Relaxed point defects in SrBiO3 (P21/c)

Each is one defect in a periodic cell, named by the atoms that it adds and removes. Nearby atoms may have rearranged, and its site needn't be the most stable one. Unless it was free, the lattice is the bulk crystal's, which may come from another functional.

One interstitial Se atom (Bi16O48SeSr16), relaxed in r2SCAN with the lattice free:
81
Lattice="-11.9679 0.0721 0.0907 -6.0024 -6.2586 8.6861 -6.0777 6.2441 8.6232" pbc="T T T"
O -5.294 0.481 1.969
Sr -2.845 -0.391 2.107
O -11.644 0.115 2.424
Sr -9.097 -0.63 2.591
O -13.3 -1.841 3.852
O -7.739 0.955 3.965
O -14.031 1.325 3.971
O -7.132 -2.097 4.201
Bi -5.977 -0.081 4.279
O -11.156 2.142 4.44
Bi -9.133 3.187 4.408
Bi -12.187 0.171 4.465
O -9.977 -1.487 4.806
O -4.849 1.968 4.755
O -15.71 -1.673 5.829
O -13.803 -3.705 6.208
Sr -11.981 3.525 6.302
Sr -11.572 -2.756 6.359
O -14.409 3.007 6.38
Sr -6.159 3.375 6.414
O -8.431 -3.541 6.507
Sr -5.949 -2.854 6.535
O -6.415 -0.222 6.515
Sr -8.962 0.199 6.499
Sr -15.338 0.715 6.521
O -8.631 2.897 6.54
O -13.172 -0.619 6.96
O -10.967 1.644 7.627
Bi -14.521 -2.145 7.758
O -10.417 -1.18 8.042
O -10.839 -4.577 8.062
O -10.327 4.952 8.175
O -16.331 -4.199 8.29
O -17.025 2.03 8.336
O -16.061 -0.643 8.504
Bi -9.219 2.944 8.618
O -16.056 5.211 8.629
Bi -9.098 -3.278 8.673
Bi -17.98 0.13 8.71
Bi -11.974 0.094 8.698
Bi -6.168 6.056 8.666
Bi -11.946 6.153 8.704
O -7.868 1.049 8.809
Bi -14.957 3.286 8.76
O -6.976 -1.805 8.981
O -7.357 4.295 9.004
O -7.873 -4.929 9.221
O -13.842 -4.492 9.243
O -13.58 1.382 9.232
O -13.056 -1.487 9.582
O -13.201 4.659 9.555
Se -15.467 -4.401 9.753
O -15.688 -2.88 10.469
O -11.029 0.606 10.474
Sr -8.86 -0.374 10.633
Sr -14.963 -0.191 10.779
O -17.526 0.341 10.845
Sr -18.1 2.94 10.817
Sr -18.344 -3.399 10.991
Sr -12.16 -3.355 10.964
O -9.701 -2.82 10.989
Sr -12.188 2.743 11.002
O -15.531 3.194 10.966
O -10.005 3.727 11.31
O -19.876 1.528 12.123
O -19.409 -1.833 12.573
O -13.882 1.262 12.587
O -13.159 -1.959 12.737
Bi -18.113 0.156 12.944
Bi -9.137 -3.08 12.998
Bi -11.983 -0.125 13.036
Bi -14.971 2.974 13.056
Bi -20.959 3.113 13.075
O -16.268 -1.23 13.394
O -16.735 1.851 13.381
O -10.226 -1.404 13.672
O -10.601 1.821 13.658
O -12.627 -0.326 15.088
Sr -15.105 0.185 15.097
Sr -21.127 0.343 15.307
O -18.786 -0.377 15.55
